Relaxed structures: LaScAg2Cd2P4

In LaScAg2Cd2P4, every P atom was replaced by As or Sb. Each began in the structure of LaScAg2Cd2P4, and the atoms and the lattice relaxed within its symmetry.

LaScAg2Cd2P4 (P3m1), relaxed in HSE06 (VASP):
{"group": "P3m1", "cell": {"a": 4.201, "c": 27.365}, "sites": [["Ag", "1b", "1/3", "2/3", 0.0958], ["Ag", "1b", "1/3", "2/3", 0.3371], ["Ag", "1b", "1/3", "2/3", 0.5757], ["Ag", "1b", "1/3", "2/3", 0.8344], ["Cd", "1c", "2/3", "1/3", 0.1618], ["Cd", "1c", "2/3", "1/3", 0.4011], ["Cd", "1c", "2/3", "1/3", 0.6417], ["Cd", "1c", "2/3", "1/3", 0.9024], ["La", "1a", 0, 0, 0.0051], ["La", "1a", 0, 0, 0.7449], ["P", "1b", "1/3", "2/3", 0.2008], ["P", "1b", "1/3", "2/3", 0.4407], ["P", "1b", "1/3", "2/3", 0.6788], ["P", "1b", "1/3", "2/3", 0.9389], ["P", "1c", "2/3", "1/3", 0.0641], ["P", "1c", "2/3", "1/3", 0.3021], ["P", "1c", "2/3", "1/3", 0.5422], ["P", "1c", "2/3", "1/3", 0.8041], ["Sc", "1a", 0, 0, 0.2559], ["Sc", "1a", 0, 0, 0.4957]]}

LaScAg2Cd2P4 (P3m1), relaxed in PBEsol (VASP):
{"group": "P3m1", "cell": {"a": 4.157, "c": 26.935}, "sites": [["Ag", "1b", "1/3", "2/3", 0.0958], ["Ag", "1b", "1/3", "2/3", 0.3363], ["Ag", "1b", "1/3", "2/3", 0.5746], ["Ag", "1b", "1/3", "2/3", 0.8342], ["Cd", "1c", "2/3", "1/3", 0.1624], ["Cd", "1c", "2/3", "1/3", 0.4015], ["Cd", "1c", "2/3", "1/3", 0.6418], ["Cd", "1c", "2/3", "1/3", 0.9027], ["La", "1a", 0, 0, 0.0049], ["La", "1a", 0, 0, 0.7444], ["P", "1b", "1/3", "2/3", 0.201], ["P", "1b", "1/3", "2/3", 0.4405], ["P", "1b", "1/3", "2/3", 0.6782], ["P", "1b", "1/3", "2/3", 0.9387], ["P", "1c", "2/3", "1/3", 0.0647], ["P", "1c", "2/3", "1/3", 0.3027], ["P", "1c", "2/3", "1/3", 0.5425], ["P", "1c", "2/3", "1/3", 0.8045], ["Sc", "1a", 0, 0, 0.2561], ["Sc", "1a", 0, 0, 0.4956]]}

LaScAg2Cd2P4 (P3m1), relaxed in r2SCAN (VASP):
{"group": "P3m1", "cell": {"a": 4.198, "c": 27.453}, "sites": [["Ag", "1b", "1/3", "2/3", 0.0961], ["Ag", "1b", "1/3", "2/3", 0.3371], ["Ag", "1b", "1/3", "2/3", 0.5753], ["Ag", "1b", "1/3", "2/3", 0.8345], ["Cd", "1c", "2/3", "1/3", 0.1618], ["Cd", "1c", "2/3", "1/3", 0.401], ["Cd", "1c", "2/3", "1/3", 0.6414], ["Cd", "1c", "2/3", "1/3", 0.9022], ["La", "1a", 0, 0, 0.0051], ["La", "1a", 0, 0, 0.7448], ["P", "1b", "1/3", "2/3", 0.2006], ["P", "1b", "1/3", "2/3", 0.4403], ["P", "1b", "1/3", "2/3", 0.6783], ["P", "1b", "1/3", "2/3", 0.9386], ["P", "1c", "2/3", "1/3", 0.0646], ["P", "1c", "2/3", "1/3", 0.3027], ["P", "1c", "2/3", "1/3", 0.5427], ["P", "1c", "2/3", "1/3", 0.8045], ["Sc", "1a", 0, 0, 0.2561], ["Sc", "1a", 0, 0, 0.4957]]}

LaScAg2Cd2As4 (P3m1), relaxed in PBEsol (VASP):
{"group": "P3m1", "cell": {"a": 4.286, "c": 27.545}, "sites": [["Ag", "1b", "1/3", "2/3", 0.0966], ["Ag", "1b", "1/3", "2/3", 0.3386], ["Ag", "1b", "1/3", "2/3", 0.5771], ["Ag", "1b", "1/3", "2/3", 0.8351], ["As", "1b", "1/3", "2/3", 0.2011], ["As", "1b", "1/3", "2/3", 0.4413], ["As", "1b", "1/3", "2/3", 0.6792], ["As", "1b", "1/3", "2/3", 0.939], ["As", "1c", "2/3", "1/3", 0.0631], ["As", "1c", "2/3", "1/3", 0.3011], ["As", "1c", "2/3", "1/3", 0.5417], ["As", "1c", "2/3", "1/3", 0.8036], ["Cd", "1c", "2/3", "1/3", 0.1608], ["Cd", "1c", "2/3", "1/3", 0.4003], ["Cd", "1c", "2/3", "1/3", 0.6414], ["Cd", "1c", "2/3", "1/3", 0.9019], ["La", "1a", 0, 0, 0.0045], ["La", "1a", 0, 0, 0.7447], ["Sc", "1a", 0, 0, 0.256], ["Sc", "1a", 0, 0, 0.4961]]}

LaScAg2Cd2As4 (P3m1), relaxed in r2SCAN (VASP):
{"group": "P3m1", "cell": {"a": 4.322, "c": 28.071}, "sites": [["Ag", "1b", "1/3", "2/3", 0.0973], ["Ag", "1b", "1/3", "2/3", 0.3397], ["Ag", "1b", "1/3", "2/3", 0.5781], ["Ag", "1b", "1/3", "2/3", 0.8357], ["As", "1b", "1/3", "2/3", 0.2005], ["As", "1b", "1/3", "2/3", 0.4409], ["As", "1b", "1/3", "2/3", 0.6791], ["As", "1b", "1/3", "2/3", 0.9388], ["As", "1c", "2/3", "1/3", 0.0631], ["As", "1c", "2/3", "1/3", 0.3013], ["As", "1c", "2/3", "1/3", 0.5419], ["As", "1c", "2/3", "1/3", 0.8037], ["Cd", "1c", "2/3", "1/3", 0.1602], ["Cd", "1c", "2/3", "1/3", 0.3996], ["Cd", "1c", "2/3", "1/3", 0.6407], ["Cd", "1c", "2/3", "1/3", 0.9013], ["La", "1a", 0, 0, 0.0047], ["La", "1a", 0, 0, 0.7449], ["Sc", "1a", 0, 0, 0.2557], ["Sc", "1a", 0, 0, 0.496]]}

LaScAg2Cd2Sb4 (P3m1), relaxed in PBEsol (VASP):
{"group": "P3m1", "cell": {"a": 4.535, "c": 29.071}, "sites": [["Ag", "1b", "1/3", "2/3", 0.0963], ["Ag", "1b", "1/3", "2/3", 0.3404], ["Ag", "1b", "1/3", "2/3", 0.5786], ["Ag", "1b", "1/3", "2/3", 0.8346], ["Cd", "1c", "2/3", "1/3", 0.1598], ["Cd", "1c", "2/3", "1/3", 0.3996], ["Cd", "1c", "2/3", "1/3", 0.6417], ["Cd", "1c", "2/3", "1/3", 0.9021], ["La", "1a", 0, 0, 0.0036], ["La", "1a", 0, 0, 0.7447], ["Sb", "1b", "1/3", "2/3", 0.1996], ["Sb", "1b", "1/3", "2/3", 0.4407], ["Sb", "1b", "1/3", "2/3", 0.6791], ["Sb", "1b", "1/3", "2/3", 0.9378], ["Sb", "1c", "2/3", "1/3", 0.0634], ["Sb", "1c", "2/3", "1/3", 0.3021], ["Sb", "1c", "2/3", "1/3", 0.5435], ["Sb", "1c", "2/3", "1/3", 0.8048], ["Sc", "1a", 0, 0, 0.255], ["Sc", "1a", 0, 0, 0.4959]]}

LaScAg2Cd2Sb4 (P3m1), relaxed in r2SCAN (VASP):
{"group": "P3m1", "cell": {"a": 4.581, "c": 29.704}, "sites": [["Ag", "1b", "1/3", "2/3", 0.097], ["Ag", "1b", "1/3", "2/3", 0.3417], ["Ag", "1b", "1/3", "2/3", 0.5801], ["Ag", "1b", "1/3", "2/3", 0.8352], ["Cd", "1c", "2/3", "1/3", 0.159], ["Cd", "1c", "2/3", "1/3", 0.3986], ["Cd", "1c", "2/3", "1/3", 0.6409], ["Cd", "1c", "2/3", "1/3", 0.9013], ["La", "1a", 0, 0, 0.0038], ["La", "1a", 0, 0, 0.745], ["Sb", "1b", "1/3", "2/3", 0.199], ["Sb", "1b", "1/3", "2/3", 0.4404], ["Sb", "1b", "1/3", "2/3", 0.6789], ["Sb", "1b", "1/3", "2/3", 0.9375], ["Sb", "1c", "2/3", "1/3", 0.0635], ["Sb", "1c", "2/3", "1/3", 0.3021], ["Sb", "1c", "2/3", "1/3", 0.5436], ["Sb", "1c", "2/3", "1/3", 0.805], ["Sc", "1a", 0, 0, 0.2548], ["Sc", "1a", 0, 0, 0.496]]}

LaScAg2Cd2As4 (P3m1), held on the lattice of LaScAg2Cd2P4, relaxed in HSE06 (VASP):
{"group": "P3m1", "cell": {"a": 4.201, "c": 27.365}, "sites": [["Ag", "1b", "1/3", "2/3", 0.0977], ["Ag", "1b", "1/3", "2/3", 0.3393], ["Ag", "1b", "1/3", "2/3", 0.5781], ["Ag", "1b", "1/3", "2/3", 0.8364], ["As", "1b", "1/3", "2/3", 0.2014], ["As", "1b", "1/3", "2/3", 0.4416], ["As", "1b", "1/3", "2/3", 0.6795], ["As", "1b", "1/3", "2/3", 0.9393], ["As", "1c", "2/3", "1/3", 0.0628], ["As", "1c", "2/3", "1/3", 0.3007], ["As", "1c", "2/3", "1/3", 0.541], ["As", "1c", "2/3", "1/3", 0.8032], ["Cd", "1c", "2/3", "1/3", 0.1606], ["Cd", "1c", "2/3", "1/3", 0.4], ["Cd", "1c", "2/3", "1/3", 0.6409], ["Cd", "1c", "2/3", "1/3", 0.9016], ["La", "1a", 0, 0, 0.0043], ["La", "1a", 0, 0, 0.7444], ["Sc", "1a", 0, 0, 0.2552], ["Sc", "1a", 0, 0, 0.4952]]}

LaScAg2Cd2As4 (P3m1), held on the lattice of LaScAg2Cd2P4, relaxed in PBEsol (VASP):
{"group": "P3m1", "cell": {"a": 4.157, "c": 26.935}, "sites": [["Ag", "1b", "1/3", "2/3", 0.0979], ["Ag", "1b", "1/3", "2/3", 0.3389], ["Ag", "1b", "1/3", "2/3", 0.5773], ["Ag", "1b", "1/3", "2/3", 0.8363], ["As", "1b", "1/3", "2/3", 0.2019], ["As", "1b", "1/3", "2/3", 0.4417], ["As", "1b", "1/3", "2/3", 0.6792], ["As", "1b", "1/3", "2/3", 0.9393], ["As", "1c", "2/3", "1/3", 0.0631], ["As", "1c", "2/3", "1/3", 0.3008], ["As", "1c", "2/3", "1/3", 0.5408], ["As", "1c", "2/3", "1/3", 0.8031], ["Cd", "1c", "2/3", "1/3", 0.1612], ["Cd", "1c", "2/3", "1/3", 0.4003], ["Cd", "1c", "2/3", "1/3", 0.6408], ["Cd", "1c", "2/3", "1/3", 0.9017], ["La", "1a", 0, 0, 0.0042], ["La", "1a", 0, 0, 0.7439], ["Sc", "1a", 0, 0, 0.2555], ["Sc", "1a", 0, 0, 0.4952]]}

LaScAg2Cd2As4 (P3m1), held on the lattice of LaScAg2Cd2P4, relaxed in r2SCAN (VASP):
{"group": "P3m1", "cell": {"a": 4.198, "c": 27.451}, "sites": [["Ag", "1b", "1/3", "2/3", 0.0984], ["Ag", "1b", "1/3", "2/3", 0.3397], ["Ag", "1b", "1/3", "2/3", 0.5781], ["Ag", "1b", "1/3", "2/3", 0.8367], ["As", "1b", "1/3", "2/3", 0.2013], ["As", "1b", "1/3", "2/3", 0.4413], ["As", "1b", "1/3", "2/3", 0.679], ["As", "1b", "1/3", "2/3", 0.939], ["As", "1c", "2/3", "1/3", 0.0632], ["As", "1c", "2/3", "1/3", 0.3011], ["As", "1c", "2/3", "1/3", 0.5412], ["As", "1c", "2/3", "1/3", 0.8033], ["Cd", "1c", "2/3", "1/3", 0.1606], ["Cd", "1c", "2/3", "1/3", 0.3997], ["Cd", "1c", "2/3", "1/3", 0.6403], ["Cd", "1c", "2/3", "1/3", 0.9012], ["La", "1a", 0, 0, 0.0044], ["La", "1a", 0, 0, 0.7442], ["Sc", "1a", 0, 0, 0.2554], ["Sc", "1a", 0, 0, 0.4952]]}
